Relaxed surfaces of TlCMn3 (Pm-3m)

Miller indices refer to the conventional cell with roughly a = 4.1 Å. A slab's termination, or an adsorbate's site, needn't be the most stable one. Unless it was free, the lattice is the bulk crystal's, which may come from another functional.

A (100) slab with H added as an adsorbate (4 C, 1 H, 12 Mn and 4 Tl atoms, net moment 0.6 μB), relaxed in RPBE with the first 10 atoms held:
21
Lattice="5.8264 0 0 0 5.8723 0 0 0 20.6038" pbc="T T F"
Tl 2.913 2.847 5.629
Tl 0 5.783 5.629
Mn 0 2.839 6.007
Mn 2.913 5.775 6.007
Mn 1.457 1.399 8.018
Mn 4.37 1.399 8.018
C 0 2.868 8.018
Mn 1.457 4.336 8.018
Mn 4.37 4.336 8.018
C 2.913 5.804 8.018
Mn 0 2.862 10.106
Tl 2.913 2.878 10.051
Tl 0 5.828 10.144
Mn 2.913 5.804 10.119
Mn 1.529 1.429 12.248
Mn 4.297 1.429 12.248
C 0 2.835 12.19
Mn 1.443 4.311 12.205
Mn 4.384 4.311 12.205
C 2.913 5.769 12.166
H 2.913 2.314 12.963

A (100) slab (4 C, 12 Mn and 4 Tl atoms), relaxed in RPBE with the first 10 atoms held:
20
Lattice="5.8264 0 0 0 5.8723 0 0 0 20.6038" pbc="T T F"
Tl 2.913 2.847 5.629
Tl 0 5.783 5.629
Mn 0 2.839 6.007
Mn 2.913 5.775 6.007
Mn 1.457 1.399 8.018
Mn 4.37 1.399 8.018
C 0 2.868 8.018
Mn 1.457 4.336 8.018
Mn 4.37 4.336 8.018
C 2.913 5.804 8.018
Mn 0 2.883 10.11
Tl 2.913 2.887 10.106
Tl 0 5.823 10.106
Mn 2.913 5.82 10.109
Mn 1.458 1.432 12.212
Mn 4.369 1.432 12.212
C 0 2.901 12.207
Mn 1.456 4.368 12.212
Mn 4.37 4.368 12.212
C 2.913 5.837 12.206

A (100) slab with CH3 added as an adsorbate (5 C, 3 H, 12 Mn and 4 Tl atoms, net moment 0.4 μB), relaxed in RPBE with the first 10 atoms held:
24
Lattice="5.8264 0 0 0 5.8723 0 0 0 20.6038" pbc="T T F"
Mn 1.457 1.387 5.909
Mn 4.369 1.387 5.909
C 0 2.859 5.919
Mn 1.456 4.324 5.909
Mn 4.37 4.324 5.909
C 2.913 5.795 5.919
Mn 0 2.845 8.018
Tl 2.913 2.845 8.018
Tl 0 5.781 8.018
Mn 2.913 5.781 8.018
Mn 1.456 1.373 10.116
Mn 4.371 1.374 10.114
C 0 2.815 10.14
Mn 1.449 4.283 10.125
Mn 4.375 4.281 10.124
C 2.914 5.733 10.052
Mn 2.909 5.754 12.069
Mn 0.011 2.719 12.281
Tl 2.919 2.832 12.403
Tl 5.817 5.693 12.409
C 0.049 2.747 14.387
H 0.793 2.034 14.773
H 4.897 2.457 14.801
H 0.3 3.736 14.798

A (100) slab with CH3 added as an adsorbate (5 C, 3 H, 12 Mn and 4 Tl atoms, net moment 0.5 μB), relaxed in RPBE with the first 10 atoms held:
24
Lattice="5.8264 0 0 0 5.8723 0 0 0 20.6038" pbc="T T F"
Tl 2.913 2.847 5.629
Tl 0 5.783 5.629
Mn 0 2.839 6.007
Mn 2.913 5.775 6.007
Mn 1.457 1.399 8.018
Mn 4.37 1.399 8.018
C 0 2.868 8.018
Mn 1.457 4.336 8.018
Mn 4.37 4.336 8.018
C 2.913 5.804 8.018
Tl 2.927 2.898 10.105
Mn 5.81 2.918 10.11
Mn 2.911 5.82 10.095
Tl 5.81 5.828 10.122
Mn 1.468 1.435 12.171
Mn 4.373 1.438 12.184
C 0.018 2.902 12.166
Mn 1.479 4.372 12.168
C 2.93 5.846 12.167
Mn 4.395 4.354 12.455
C 4.358 4.345 14.509
H 4.939 5.218 14.845
H 4.81 3.429 14.905
H 3.324 4.45 14.862

A (100) slab with CH3 added as an adsorbate (5 C, 3 H, 12 Mn and 4 Tl atoms, net moment 0.3 μB), relaxed in RPBE with the first 10 atoms held:
24
Lattice="5.8264 0 0 0 5.8723 0 0 0 20.6038" pbc="T T F"
Tl 2.913 2.847 5.629
Tl 0 5.783 5.629
Mn 0 2.839 6.007
Mn 2.913 5.775 6.007
Mn 1.457 1.399 8.018
Mn 4.37 1.399 8.018
C 0 2.868 8.018
Mn 1.457 4.336 8.018
Mn 4.37 4.336 8.018
C 2.913 5.804 8.018
Mn 0 2.849 10.108
Tl 2.913 2.895 10.092
Tl 0 5.849 10.129
Mn 2.913 5.848 10.091
Mn 1.423 4.348 12.14
Mn 4.403 4.347 12.14
C 2.913 5.761 12.099
C 0 2.869 12.184
Mn 1.558 1.459 12.325
Mn 4.269 1.459 12.325
C 2.914 1.98 14.059
H 2.914 3.03 14.375
H 2.042 1.481 14.528
H 3.785 1.48 14.529

A (100) slab (4 C, 12 Mn and 4 Tl atoms), relaxed in RPBE with the first 10 atoms held:
20
Lattice="5.8264 0 0 0 5.8723 0 0 0 20.6038" pbc="T T F"
Mn 1.457 1.387 5.909
Mn 4.369 1.387 5.909
C 0 2.859 5.919
Mn 1.456 4.324 5.909
Mn 4.37 4.324 5.909
C 2.913 5.795 5.919
Mn 0 2.845 8.018
Tl 2.913 2.845 8.018
Tl 0 5.781 8.018
Mn 2.913 5.781 8.018
Mn 1.461 1.364 10.132
Mn 4.366 1.363 10.133
C 0 2.812 10.073
Mn 1.452 4.3 10.135
Mn 4.375 4.299 10.136
C 2.913 5.748 10.073
Mn 0.002 2.788 12.105
Mn 2.912 5.734 12.105
Tl 2.914 2.804 12.509
Tl 0 5.734 12.509
